Relaxed structures from a DFT study of Rh(PF3) adsorbed on Al/Rh-terminated RhAl(110)

They can include metastable forms and reference structures, such as a clean host or a free molecule. Learned potentials proposed many of the starting structures, and made any amorphous part.

A slab (Al32F3PRh33), relaxed in rev-vdW-DF2 with the first 32 atoms held:
69
Lattice="10.3569 0 0 -3.4523 9.7646 0 0 0 25" pbc="T T F"
Rh 0.863 1.221 6
Al 3.452 1.221 6
Rh 6.042 1.221 6
Al 8.631 1.221 6
Al 0 3.662 6
Rh 2.589 3.662 6
Al 5.178 3.662 6
Rh 7.768 3.662 6
Rh -0.863 6.103 6
Al 1.726 6.103 6
Rh 4.315 6.103 6
Al 6.905 6.103 6
Al -1.726 8.544 6
Rh 0.863 8.544 6
Al 3.452 8.544 6
Rh 6.042 8.544 6
Al 0 0 8.114
Rh 2.589 0 8.114
Al 5.178 0 8.114
Rh 7.768 0 8.114
Rh -0.863 2.441 8.114
Al 1.726 2.441 8.114
Rh 4.315 2.441 8.114
Al 6.905 2.441 8.114
Al -1.726 4.882 8.114
Rh 0.863 4.882 8.114
Al 3.452 4.882 8.114
Rh 6.042 4.882 8.114
Rh -2.589 7.324 8.114
Al 0 7.324 8.114
Rh 2.589 7.324 8.114
Al 5.179 7.324 8.114
Rh 0.862 1.221 10.181
Al 3.451 1.22 10.239
Rh 6.039 1.224 10.185
Al 8.63 1.231 10.239
Al -0.01 3.659 10.239
Rh 2.584 3.663 10.189
Rh 7.765 3.663 10.182
Rh -0.867 6.104 10.185
Rh 4.306 6.109 10.192
Al -1.726 8.545 10.239
Rh 0.874 8.537 10.197
Rh 6.038 8.548 10.189
Al 5.183 3.67 10.261
Al 1.725 6.108 10.263
Al 6.898 6.096 10.261
Al 3.447 8.544 10.263
Rh 2.587 0.002 12.242
Rh 7.763 0.054 12.242
Rh 4.308 2.418 12.25
Rh 0.81 4.869 12.242
Rh -2.57 7.338 12.25
Rh 9.487 2.446 12.251
Rh 6.037 4.886 12.279
Rh 2.55 7.351 12.297
Al 0.013 0.026 12.433
Al 5.168 0.005 12.421
Al 1.705 2.421 12.433
Al 3.373 4.798 12.396
Al -0.008 7.332 12.42
Al 5.231 7.427 12.396
Al 6.897 2.482 12.453
Al 8.59 4.875 12.453
Rh 4.335 6.087 14.131
P 2.918 7.079 15.437
F 1.375 6.7 15.483
F 2.745 8.657 15.491
F 3.195 6.879 16.991

A slab (Al32F3PRh33), relaxed in rev-vdW-DF2 with the first 32 atoms held:
69
Lattice="10.3569 0 0 -3.4523 9.7646 0 0 0 25" pbc="T T F"
Rh 0.863 1.221 6
Al 3.452 1.221 6
Rh 6.042 1.221 6
Al 8.631 1.221 6
Al 0 3.662 6
Rh 2.589 3.662 6
Al 5.178 3.662 6
Rh 7.768 3.662 6
Rh -0.863 6.103 6
Al 1.726 6.103 6
Rh 4.315 6.103 6
Al 6.905 6.103 6
Al -1.726 8.544 6
Rh 0.863 8.544 6
Al 3.452 8.544 6
Rh 6.042 8.544 6
Al 0 0 8.114
Rh 2.589 0 8.114
Al 5.178 0 8.114
Rh 7.768 0 8.114
Rh -0.863 2.441 8.114
Al 1.726 2.441 8.114
Rh 4.315 2.441 8.114
Al 6.905 2.441 8.114
Al -1.726 4.882 8.114
Rh 0.863 4.882 8.114
Al 3.452 4.882 8.114
Rh 6.042 4.882 8.114
Rh -2.589 7.324 8.114
Al 0 7.324 8.114
Rh 2.589 7.324 8.114
Al 5.179 7.324 8.114
Rh 0.86 1.224 10.185
Al 3.452 1.231 10.239
Rh 6.04 1.222 10.181
Al 8.63 1.22 10.239
Rh 2.587 3.663 10.182
Al 5.168 3.659 10.239
Rh 7.763 3.663 10.189
Rh -0.872 6.109 10.192
Rh 4.312 6.104 10.185
Rh 0.86 8.548 10.19
Al 3.452 8.546 10.239
Rh 6.052 8.537 10.198
Al 0.004 3.67 10.261
Al 1.72 6.096 10.261
Al 6.903 6.108 10.263
Al -1.731 8.544 10.263
Rh 7.765 0.002 12.243
Rh 2.585 0.054 12.243
Rh 5.989 4.869 12.243
Rh 4.309 2.446 12.251
Rh 9.487 2.418 12.25
Rh 0.859 4.886 12.279
Rh 2.608 7.338 12.25
Rh 7.729 7.351 12.297
Al 5.191 0.026 12.433
Al 10.347 0.005 12.421
Al 6.884 2.421 12.433
Al 8.551 4.798 12.396
Al 5.17 7.332 12.421
Al 0.052 7.426 12.396
Al 1.719 2.482 12.453
Al 3.411 4.875 12.453
Rh -0.842 6.087 14.133
P -2.257 7.083 15.438
F 6.556 6.711 15.487
F -2.423 8.662 15.491
F -1.98 6.884 16.992

A slab (Al32F3PRh33), relaxed in rev-vdW-DF2 with the first 32 atoms held:
69
Lattice="10.3569 0 0 -3.4523 9.7646 0 0 0 25" pbc="T T F"
Rh 0.863 1.221 6
Al 3.452 1.221 6
Rh 6.042 1.221 6
Al 8.631 1.221 6
Al 0 3.662 6
Rh 2.589 3.662 6
Al 5.178 3.662 6
Rh 7.768 3.662 6
Rh -0.863 6.103 6
Al 1.726 6.103 6
Rh 4.315 6.103 6
Al 6.905 6.103 6
Al -1.726 8.544 6
Rh 0.863 8.544 6
Al 3.452 8.544 6
Rh 6.042 8.544 6
Al 0 0 8.114
Rh 2.589 0 8.114
Al 5.178 0 8.114
Rh 7.768 0 8.114
Rh -0.863 2.441 8.114
Al 1.726 2.441 8.114
Rh 4.315 2.441 8.114
Al 6.905 2.441 8.114
Al -1.726 4.882 8.114
Rh 0.863 4.882 8.114
Al 3.452 4.882 8.114
Rh 6.042 4.882 8.114
Rh -2.589 7.324 8.114
Al 0 7.324 8.114
Rh 2.589 7.324 8.114
Al 5.179 7.324 8.114
Rh 0.865 1.219 10.182
Rh 6.047 1.219 10.19
Al 8.641 1.224 10.238
Al 0.001 3.651 10.239
Rh 2.592 3.659 10.185
Al 5.18 3.662 10.239
Rh 7.769 3.661 10.181
Rh -0.86 6.099 10.19
Rh 4.305 6.11 10.197
Al 6.905 6.101 10.239
Rh 0.872 8.538 10.192
Rh 6.046 8.543 10.184
Al 3.448 1.212 10.261
Al 1.732 6.103 10.263
Al 3.454 8.539 10.262
Al -1.72 8.551 10.261
Rh 7.821 0.013 12.242
Rh 4.323 2.463 12.25
Rh 0.869 4.828 12.243
Rh 6.044 4.881 12.242
Rh -0.856 2.436 12.251
Rh 2.629 7.295 12.296
Rh 7.749 7.309 12.25
Rh -0.858 9.762 12.279
Al 5.259 0.083 12.396
Al 6.926 2.462 12.433
Al 3.463 4.877 12.42
Al 8.619 4.856 12.433
Al -0.052 7.22 12.397
Al 5.187 7.315 12.42
Al 0.042 0.007 12.453
Al 1.733 2.4 12.453
Rh 0.84 8.561 14.132
P 2.25 7.56 15.439
F 2.407 5.979 15.49
F 3.796 7.923 15.49
F 1.973 7.76 16.994

A slab (Al32F3PRh33), relaxed in rev-vdW-DF2 with the first 32 atoms held:
69
Lattice="10.3569 0 0 -3.4523 9.7646 0 0 0 25" pbc="T T F"
Rh 0.863 1.221 6
Al 3.452 1.221 6
Rh 6.042 1.221 6
Al 8.631 1.221 6
Al 0 3.662 6
Rh 2.589 3.662 6
Al 5.178 3.662 6
Rh 7.768 3.662 6
Rh -0.863 6.103 6
Al 1.726 6.103 6
Rh 4.315 6.103 6
Al 6.905 6.103 6
Al -1.726 8.544 6
Rh 0.863 8.544 6
Al 3.452 8.544 6
Rh 6.042 8.544 6
Al 0 0 8.114
Rh 2.589 0 8.114
Al 5.178 0 8.114
Rh 7.768 0 8.114
Rh -0.863 2.441 8.114
Al 1.726 2.441 8.114
Rh 4.315 2.441 8.114
Al 6.905 2.441 8.114
Al -1.726 4.882 8.114
Rh 0.863 4.882 8.114
Al 3.452 4.882 8.114
Rh 6.042 4.882 8.114
Rh -2.589 7.324 8.114
Al 0 7.324 8.114
Rh 2.589 7.324 8.114
Al 5.179 7.324 8.114
Rh 0.865 1.221 10.181
Al 3.455 1.227 10.242
Rh 6.038 1.223 10.178
Al 8.629 1.218 10.232
Al 0.004 3.667 10.247
Rh 2.593 3.659 10.175
Al 5.173 3.657 10.242
Rh 7.768 3.666 10.193
Rh -0.894 6.125 10.216
Al 1.723 6.098 10.247
Rh 4.316 6.101 10.181
Rh 0.859 8.542 10.193
Al 3.454 8.547 10.232
Rh 6.071 8.523 10.218
Al 6.901 6.1 10.267
Al -1.724 8.548 10.267
Rh 2.59 0.038 12.249
Rh 7.759 0.006 12.229
Rh 9.495 2.413 12.239
Rh 0.904 4.854 12.244
Rh 6.005 4.869 12.249
Rh 2.616 7.331 12.239
Rh 4.318 2.439 12.253
Al 5.193 0.02 12.441
Al 10.343 0.031 12.403
Al 6.891 2.421 12.441
Al 1.735 2.462 12.448
Al 8.593 4.79 12.397
Al 3.436 4.867 12.447
Al 5.144 7.326 12.404
Al 0.073 7.389 12.398
Rh 7.705 7.367 12.436
Rh -0.889 6.12 14.125
P 7.636 7.411 14.757
F 6.323 8.339 15.039
F 7.094 6.276 15.752
F -1.834 8.294 15.759
